Relaxed point defects in SnScAgSe4 (Imma)

Each is one defect in a periodic cell, named by the atoms that it adds and removes. Nearby atoms may have rearranged, and its site needn't be the most stable one. Unless it was free, the lattice is the bulk crystal's, which may come from another functional.

One Ag vacancy (Ag7Sc8Se32Sn8), relaxed in r2SCAN:
55
Lattice="-7.9207 8.0477 0 7.9207 0 11.2829 15.8413 16.0953 22.5657" pbc="T T T"
Sc -1.936 5.973 2.833
Se -3.927 7.87 2.933
Se 2.049 2.012 5.641
Sn 3.915 3.983 5.638
Se -2.088 10.06 5.729
Ag 0 6.067 7.162
Se 3.961 3.855 8.358
Sc -1.968 10.06 8.476
Sc 1.968 10.06 8.476
Se 0 8.206 8.635
Se 0 11.913 8.635
Ag 3.96 6.036 9.758
Se 6.045 2.012 11.232
Se 1.875 10.06 11.232
Sn 7.921 4.016 11.393
Se 6.053 6.034 11.368
Se 1.868 14.081 11.368
Ag 3.99 10.06 12.826
Se 7.921 7.878 13.989
Se 7.921 4.097 14.065
Sc 9.857 5.973 14.116
Se 3.993 12.249 14.216
Se 3.927 15.918 14.216
Ag 7.921 10.06 15.39
Se 10.029 6.053 16.858
Se 5.813 14.066 16.858
Sn 4.006 16.136 16.921
Se 5.871 18.107 16.924
Se 10.009 10.06 17.012
Ag 7.921 14.052 18.445
Se 11.881 8.216 19.641
Se 11.881 11.903 19.641
Sc 5.943 18.107 19.661
Se 7.921 16.249 19.844
Se 7.921 19.966 19.844
Ag 11.881 14.083 21.041
Se 13.976 10.06 22.455
Se 9.786 18.107 22.455
Sn 7.921 16.099 22.561
Sn 7.921 20.116 22.561
Se 13.973 14.085 22.651
Sn 15.841 16.103 22.676
Se 9.789 22.133 22.651
Ag 11.851 18.107 24.109
Se 15.841 12.242 25.272
Se 15.841 16.022 25.348
Sc 13.905 14.146 25.399
Sc 17.777 14.146 25.399
Se 11.848 20.297 25.499
Se 17.949 14.066 28.141
Se 13.733 22.148 28.141
Sn 19.756 16.136 28.204
Sn 11.927 20.079 28.204
Se 19.802 16.264 30.924
Sc 17.819 18.107 30.944
